Relaxed crystal structures

YBiTe3 (R3m), relaxed in optB86b-vdW:
{"group": "R3m", "cell": {"a": 4.356, "c": 31.116}, "sites": [["Y", "3a", 0, 0, 0], ["Bi", "3a", 0, 0, 0.2015], ["Te", "3a", 0, 0, 0.3864], ["Te", "3a", 0, 0, 0.6056], ["Te", "3a", 0, 0, 0.8132]]}

YSiTe3 (R-3), relaxed in optB86b-vdW:
{"group": "R-3", "cell": {"a": 7.24, "c": 21.564}, "sites": [["Y", "6c", 0, 0, 0.3333], ["Si", "6c", 0, 0, 0.0537], ["Te", "18f", 0.3337, -0.0007, 0.0904]]}

YAlTe3 (R3m), relaxed in optB86b-vdW:
{"group": "R3m", "cell": {"a": 4.28, "c": 31.688}, "sites": [["Y", "3a", 0, 0, 0], ["Al", "3a", 0, 0, 0.5267], ["Te", "3a", 0, 0, 0.3861], ["Te", "3a", 0, 0, 0.6077], ["Te", "3a", 0, 0, 0.1571]]}

YInTe3 (R3m), relaxed in optB86b-vdW:
{"group": "R3m", "cell": {"a": 4.408, "c": 31.872}, "sites": [["Y", "3a", 0, 0, 0], ["In", "3a", 0, 0, 0.5237], ["Te", "3a", 0, 0, 0.384], ["Te", "3a", 0, 0, 0.6104], ["Te", "3a", 0, 0, 0.1492]]}

YInTe3 (P-3m1), relaxed in optB86b-vdW:
{"group": "P-3m1", "cell": {"a": 4.411, "c": 21.311}, "sites": [["Y", "2c", 0, 0, 0.1473], ["In", "2d", "2/3", "1/3", 0.3611], ["Te", "2d", "1/3", "2/3", 0.0739], ["Te", "2d", "2/3", "1/3", 0.2327], ["Te", "2d", "1/3", "2/3", 0.4237]]}

YGeTe3 (R-3), relaxed in optB86b-vdW:
{"group": "R-3", "cell": {"a": 7.302, "c": 21.509}, "sites": [["Y", "6c", 0, 0, 0.3333], ["Ge", "6c", 0, 0, 0.0565], ["Te", "18f", 0.3431, -0.0004, 0.0915]]}

YInTe3 (P3m1), relaxed in optB86b-vdW:
{"group": "P3m1", "cell": {"a": 4.417, "c": 10.493}, "sites": [["Y", "1a", 0, 0, 0], ["In", "1c", "2/3", "1/3", 0.5646], ["Te", "1b", "1/3", "2/3", 0.1535], ["Te", "1c", "2/3", "1/3", 0.8292], ["Te", "1a", 0, 0, 0.4406]]}

YScTe3 (R3m), relaxed in optB86b-vdW:
{"group": "R3m", "cell": {"a": 4.217, "c": 30.718}, "sites": [["Y", "3a", 0, 0, 0], ["Sc", "3a", 0, 0, 0.2066], ["Te", "3a", 0, 0, 0.3879], ["Te", "3a", 0, 0, 0.6002], ["Te", "3a", 0, 0, 0.8249]]}
